Relaxed structures: bilayer MnBr2

The layers stand free in vacuum.

One layer alone (2 Br and 1 Mn atoms), relaxed in r2SCAN+rVV10:
3
Lattice="3.8385 0 0 -1.9192 3.3242 0 0 0 25.92" pbc="T T F"
Br 1.919 1.108 14.578
Mn 0 0 16.092
Br 0 2.216 17.606
